Relaxed surfaces of NbSeO3F3 (R-3)

Miller indices refer to the conventional cell with roughly a = 5.1 Å, c = 30.6 Å. A slab's termination, or an adsorbate's site, needn't be the most stable one. Unless it was free, the lattice is the bulk crystal's, which may come from another functional.

A (0001) slab (6 F, 2 Nb, 6 O and 2 Se atoms), relaxed in r2SCAN+rVV10:
16
Lattice="5.0018 0 0 -2.5009 4.3317 0 0 0 23.1289" pbc="T T F"
Se 0 0 7.388
O 0.591 1.419 8.101
O -1.568 3.11 8.101
O 0.977 4.135 8.101
Nb 0 2.888 9.41
F -0.833 1.542 10.359
F 1.582 2.839 10.359
F -0.749 4.282 10.359
F 3.249 0.05 12.77
F 0.919 1.493 12.77
F 3.334 2.789 12.77
Nb 2.501 1.444 13.719
O 1.524 0.197 15.028
O 4.069 1.221 15.028
O 1.91 2.913 15.028
Se 0 0 15.741

A (0001) slab (6 F, 2 Nb, 6 O and 2 Se atoms), relaxed in r2SCAN+rVV10:
16
Lattice="5.0018 0 0 -2.5009 4.3317 0 0 0 22.8162" pbc="T T F"
F 3.427 0.047 7.362
F 0.828 1.341 7.362
F 3.248 2.944 7.362
Nb 0 0 8.321
O -0.594 1.47 9.627
O 1.525 3.082 9.627
O -0.931 4.111 9.627
Se 0 2.888 10.347
Se 2.501 1.444 12.47
O 3.432 0.22 13.19
O 0.976 1.25 13.19
O 3.095 2.862 13.19
Nb 0 0 14.495
F -0.747 1.387 15.455
F 1.673 2.991 15.455
F -0.926 4.285 15.455

A (1 0 -1 10) slab (30 F, 10 Nb, 30 O and 10 Se atoms), relaxed in r2SCAN+rVV10 with the first 28 atoms held:
80
Lattice="5.0018 0 0 0 17.8169 0 0 0 28.0032" pbc="T T F"
O 3.476 3.532 11.841
O 4.408 15.593 12.033
F 0.917 11.913 12.154
Se 0 2.952 12.309
O 0.932 4.366 12.443
F 4.252 8.244 12.466
F 3.251 13.083 13
O 1.569 16.962 13.022
Se 2.501 0.558 13.156
F 1.583 9.414 13.311
O 3.095 5.734 13.433
O 4.027 17.795 13.625
F 0.833 14.371 13.931
Nb 0 16.018 13.953
Nb 0 8.82 14.05
F 4.168 10.467 14.072
O 0.975 7.042 14.378
O 1.907 1.287 14.571
F 3.418 15.424 14.692
Se 2.501 6.463 14.847
O 3.433 7.876 14.981
F 1.751 11.755 15.003
F 0.75 16.594 15.538
O 4.07 2.655 15.56
Se 0 4.069 15.694
F 4.084 12.924 15.849
O 0.594 9.245 15.97
O 1.526 3.489 16.163
F 0.817 1.57 7.02
F 4.544 8.6 7.929
Se 1.4 11.833 8.037
O 2.303 10.381 8.309
O 4.811 11.288 8.258
F 4.705 3.442 8.652
Nb 0.581 1.83 8.835
O 4.037 0.633 8.886
F 2.281 2.557 9.046
Nb 3.9 9.719 9.24
O 1.51 0.049 9.38
O 1.67 12.701 9.429
O 3.25 15.996 9.556
F 1.717 4.916 9.913
F 2.946 8.362 10.022
Se 3.052 17.587 10.02
F 0.385 9.699 10.346
O 4.096 13.541 10.472
Se 4.918 14.998 10.537
F 4.07 5.929 10.772
F 3.215 11.002 10.762
O 0.47 2.12 10.917
Nb 2.374 12.806 11.407
O 1.533 14.398 11.358
Nb 2.5 5.321 11.533
F 1.606 6.933 11.655
F 3.396 0.088 16.348
Nb 2.502 1.7 16.47
O 3.468 10.44 16.645
Nb 2.627 12.032 16.596
O 4.532 4.901 17.086
F 0.931 1.092 17.231
F 1.787 13.835 17.241
Se 0.083 9.84 17.466
O 0.906 11.296 17.531
F 4.617 15.139 17.657
Se 1.95 7.251 17.983
F 2.056 16.476 17.982
F 3.285 2.105 18.09
O 1.752 8.842 18.448
O 3.492 6.972 18.623
O 3.332 12.137 18.574
Nb 1.101 15.119 18.763
F 2.721 4.464 18.958
O 0.965 6.388 19.117
Nb 4.421 5.191 19.169
F 0.297 3.579 19.351
O 0.191 13.55 19.745
O 2.699 14.457 19.694
Se 3.602 13.005 19.966
F 0.458 16.238 20.074
F 4.185 5.451 20.983
